Relaxed surfaces of Nb4N5 (I-4m2)

Miller indices refer to the conventional cell with roughly a = 3.0 Å, c = 21.9 Å. A slab's termination, or an adsorbate's site, needn't be the most stable one. Unless it was free, the lattice is the bulk crystal's, which may come from another functional.

A (001) slab (5 N and 4 Nb atoms), relaxed in RPBE:
9
Lattice="2.967 0 0 0 2.967 0 0 0 24.1123" pbc="T T F"
N 0 0 7.378
Nb 1.484 1.484 7.971
N 0 1.484 9.732
Nb 1.484 0 10.636
N 0 0 12.056
Nb 0 1.484 13.476
N 1.484 0 14.38
Nb 1.484 1.484 16.141
N 0 0 16.734

A (001) slab with CO added as an adsorbate (1 C, 25 N, 20 Nb and 1 O atoms), relaxed in RPBE with the first 25 atoms held:
47
Lattice="2.967 5.934 0 -5.934 2.967 0 0 0 24.1123" pbc="T T F"
N 0 0 6.128
N -2.967 2.967 6.128
N 0 2.967 6.128
N -2.967 5.934 6.128
N 0 5.934 6.128
Nb -1.484 1.484 6.721
Nb -4.451 4.451 6.721
Nb -1.484 4.451 6.721
Nb 1.484 4.451 6.721
Nb -1.484 7.418 6.721
N -2.967 1.484 8.482
N 0 1.484 8.482
N -2.967 4.451 8.482
N 0 4.451 8.482
N -2.967 7.418 8.482
Nb -4.451 2.967 9.386
Nb -1.484 2.967 9.386
Nb 1.484 2.967 9.386
Nb -1.484 5.934 9.386
Nb 1.484 5.934 9.386
N 0 0 10.806
N -2.967 2.967 10.806
N 0 2.967 10.806
N -2.967 5.934 10.806
N 0 5.934 10.806
Nb -2.968 1.484 12.226
Nb 0.008 1.484 12.23
Nb -2.975 4.45 12.23
Nb 0.001 4.45 12.226
Nb -2.967 7.417 12.225
N -4.449 2.958 13.137
N -1.483 2.967 13.127
N 1.483 2.976 13.137
N -1.487 5.928 13.126
N 1.487 5.941 13.126
Nb -1.484 1.48 14.881
Nb -1.482 4.454 14.88
Nb 1.479 4.457 14.877
Nb -1.479 7.411 14.877
Nb -4.45 4.45 15.004
N -2.949 2.939 15.493
N -0.018 2.995 15.493
N 0 5.934 15.482
N 2.943 5.914 15.49
N -2.942 5.954 15.49
C -4.451 4.458 17.343
O -4.451 4.466 18.485

A (001) slab with CO added as an adsorbate (1 C, 25 N, 20 Nb and 1 O atoms), relaxed in RPBE with the first 25 atoms held:
47
Lattice="2.967 5.934 0 -5.934 2.967 0 0 0 24.1123" pbc="T T F"
N 0 0 6.128
N -2.967 2.967 6.128
N 0 2.967 6.128
N -2.967 5.934 6.128
N 0 5.934 6.128
Nb -1.484 1.484 6.721
Nb -4.451 4.451 6.721
Nb -1.484 4.451 6.721
Nb 1.484 4.451 6.721
Nb -1.484 7.418 6.721
N -2.967 1.484 8.482
N 0 1.484 8.482
N -2.967 4.451 8.482
N 0 4.451 8.482
N -2.967 7.418 8.482
Nb -4.451 2.967 9.386
Nb -1.484 2.967 9.386
Nb 1.484 2.967 9.386
Nb -1.484 5.934 9.386
Nb 1.484 5.934 9.386
N 0 0 10.806
N -2.967 2.967 10.806
N 0 2.967 10.806
N -2.967 5.934 10.806
N 0 5.934 10.806
Nb -2.967 1.484 12.226
Nb 0 1.484 12.226
Nb -2.967 4.451 12.226
Nb 0 4.451 12.226
Nb -2.967 7.418 12.226
N -4.45 2.967 13.131
N -1.483 2.967 13.131
N 1.484 2.967 13.131
N -1.483 5.934 13.131
N 1.484 5.934 13.131
Nb -1.483 1.484 14.892
Nb -4.45 4.45 14.892
Nb -1.483 4.45 14.892
Nb 1.484 4.451 14.892
Nb -1.483 7.418 14.892
N 0 0 15.488
N -2.967 2.967 15.486
N 0 2.967 15.488
N -2.967 5.934 15.488
N 0 5.934 15.488
O -4.46 2.479 19.536
C -2.195 8.269 20.423

A (001) slab with CO added as an adsorbate (1 C, 25 N, 20 Nb and 1 O atoms), relaxed in RPBE with the first 25 atoms held:
47
Lattice="2.967 5.934 0 -5.934 2.967 0 0 0 24.1123" pbc="T T F"
N 0 0 6.128
N -2.967 2.967 6.128
N 0 2.967 6.128
N -2.967 5.934 6.128
N 0 5.934 6.128
Nb -1.484 1.484 6.721
Nb -4.451 4.451 6.721
Nb -1.484 4.451 6.721
Nb 1.484 4.451 6.721
Nb -1.484 7.418 6.721
N -2.967 1.484 8.482
N 0 1.484 8.482
N -2.967 4.451 8.482
N 0 4.451 8.482
N -2.967 7.418 8.482
Nb -4.451 2.967 9.386
Nb -1.484 2.967 9.386
Nb 1.484 2.967 9.386
Nb -1.484 5.934 9.386
Nb 1.484 5.934 9.386
N 0 0 10.806
N -2.967 2.967 10.806
N 0 2.967 10.806
N -2.967 5.934 10.806
N 0 5.934 10.806
Nb -2.967 1.484 12.219
Nb 0 1.48 12.226
Nb 0.002 4.449 12.21
Nb -2.97 4.452 12.21
Nb -2.967 7.421 12.226
N -1.485 2.966 13.114
N 1.483 2.967 13.115
N -1.483 5.936 13.114
N -4.472 2.969 13.169
N 1.504 5.933 13.169
Nb -1.54 1.567 14.828
Nb 1.411 4.387 14.832
Nb -4.378 4.516 14.832
Nb -1.484 4.452 14.841
Nb -1.428 7.336 14.828
N -2.961 2.962 15.461
N 0.006 2.971 15.454
N -2.974 5.932 15.454
N -0.006 5.942 15.461
N 0 0.001 15.866
C -0.003 0.002 17.116
O -0.003 0.003 18.287

A (001) slab (25 N and 20 Nb atoms), relaxed in RPBE with the first 25 atoms held:
45
Lattice="2.967 5.934 0 -5.934 2.967 0 0 0 24.1123" pbc="T T F"
N 0 0 6.128
N -2.967 2.967 6.128
N 0 2.967 6.128
N -2.967 5.934 6.128
N 0 5.934 6.128
Nb -1.484 1.484 6.721
Nb -4.451 4.451 6.721
Nb -1.484 4.451 6.721
Nb 1.484 4.451 6.721
Nb -1.484 7.418 6.721
N -2.967 1.484 8.482
N 0 1.484 8.482
N -2.967 4.451 8.482
N 0 4.451 8.482
N -2.967 7.418 8.482
Nb -4.451 2.967 9.386
Nb -1.484 2.967 9.386
Nb 1.484 2.967 9.386
Nb -1.484 5.934 9.386
Nb 1.484 5.934 9.386
N 0 0 10.806
N -2.967 2.967 10.806
N 0 2.967 10.806
N -2.967 5.934 10.806
N 0 5.934 10.806
Nb -2.967 1.484 12.226
Nb 0 1.483 12.226
Nb -2.967 4.451 12.226
Nb -0.001 4.451 12.226
Nb -2.968 7.418 12.226
N -4.449 2.967 13.13
N -1.483 2.968 13.131
N 1.483 2.967 13.13
N -1.484 5.934 13.131
N 1.482 5.935 13.13
Nb -1.484 1.484 14.892
Nb -4.452 4.451 14.891
Nb -1.484 4.452 14.892
Nb 1.484 4.451 14.89
Nb -1.484 7.419 14.892
N 0 0.001 15.484
N -2.968 2.969 15.487
N 0 2.967 15.487
N -2.967 5.937 15.488
N 0.001 5.935 15.487
